Relaxed crystal structures

CdZn3Te4 (P-43m), relaxed in r2SCAN+rVV10:
{"group": "P-43m", "cell": {"a": 6.192}, "sites": [["Cd", "1a", 0, 0, 0], ["Zn", "3c", 0, 0.5, 0.5], ["Te", "4e", 0.2598, 0.2598, 0.2598]]}

Ba2CdTe3 (Pnma), relaxed in r2SCAN+rVV10:
{"group": "Pnma", "cell": {"a": 9.846, "b": 4.761, "c": 19.136}, "sites": [["Ba", "4c", 0.0734, 0.25, 0.2133], ["Ba", "4c", 0.2463, 0.25, 0.9616], ["Cd", "4c", 0.1301, 0.25, 0.6357], ["Te", "4c", 0.0115, 0.25, 0.403], ["Te", "4c", 0.1936, 0.25, 0.7794], ["Te", "4c", 0.3872, 0.25, 0.5714]]}

HgCd7Te8 (F-43m), relaxed in r2SCAN+rVV10:
{"group": "F-43m", "cell": {"a": 13.037}, "sites": [["Hg", "4a", 0, 0, 0], ["Cd", "4b", 0.5, 0.5, 0.5], ["Cd", "24g", 0.0003, 0.25, 0.25], ["Te", "16e", 0.375, 0.375, 0.375], ["Te", "16e", 0.8747, 0.8747, 0.8747]]}

Cs2Cd3Te4 (Ibam), relaxed in r2SCAN+rVV10:
{"group": "Ibam", "cell": {"a": 6.716, "b": 13.124, "c": 15.493}, "sites": [["Cs", "8j", 0.2309, 0.3779, 0], ["Cd", "4a", 0, 0, 0.25], ["Cd", "8g", 0, 0.2719, 0.25], ["Te", "16k", 0.2267, 0.8699, 0.3595]]}

MgCdTe2 (P-4m2), relaxed in r2SCAN+rVV10:
{"group": "P-4m2", "cell": {"a": 4.589, "c": 6.454}, "sites": [["Mg", "1a", 0, 0, 0], ["Cd", "1c", 0.5, 0.5, 0.5], ["Te", "2g", 0, 0.5, 0.2445]]}

CdTe (P63mc), relaxed in r2SCAN+rVV10:
{"group": "P6_3mc", "cell": {"a": 4.605, "c": 7.55}, "sites": [["Cd", "2b", "1/3", "2/3", 0], ["Te", "2b", "1/3", "2/3", 0.3742]]}

CdIn2Te4 (I-4), relaxed in r2SCAN+rVV10:
{"group": "I-4", "cell": {"a": 6.292, "c": 12.475}, "sites": [["Cd", "2a", 0, 0, 0], ["In", "2b", 0, 0, 0.5], ["In", "2c", 0, 0.5, 0.25], ["Te", "8g", 0.2236, 0.2721, 0.6376]]}

Cd3Ga2Te6 (C2), relaxed in r2SCAN+rVV10:
{"group": "C2", "cell": {"a": 14.082, "b": 6.208, "c": 8.802, "beta": 110.24}, "sites": [["Cd", "2a", 0, 0, 0], ["Cd", "4c", 0.158, 0.4632, 0.8122], ["Ga", "4c", 0.1691, 0.4585, 0.3437], ["Te", "4c", 0.014, 0.2037, 0.2889], ["Te", "4c", 0.1576, 0.7447, 0.5612], ["Te", "4c", 0.1677, 0.6994, 0.0926]]}

Tl2CdTe2 (P21/c), relaxed in r2SCAN+rVV10:
{"group": "P2_1/c", "cell": {"a": 9.98, "b": 7.351, "c": 9.012, "beta": 89.18}, "sites": [["Tl", "4e", 0.0756, 0.2822, -0.0419], ["Tl", "4e", 0.3369, 0.6322, 0.9903], ["Cd", "4e", 0.3838, 0.0728, 0.8388], ["Te", "4e", 0.137, 0.6151, 0.3054], ["Te", "4e", 0.3671, 0.1097, 0.1662]]}

Ba2MgTe3 (Pnma), relaxed in r2SCAN+rVV10:
{"group": "Pnma", "cell": {"a": 9.81, "b": 4.764, "c": 19.089}, "sites": [["Ba", "4c", 0.0759, 0.25, 0.2131], ["Ba", "4c", 0.2418, 0.25, 0.9588], ["Mg", "4c", 0.1282, 0.25, 0.6343], ["Te", "4c", 0.0085, 0.25, 0.4021], ["Te", "4c", 0.189, 0.25, 0.7762], ["Te", "4c", 0.3822, 0.25, 0.5721]]}
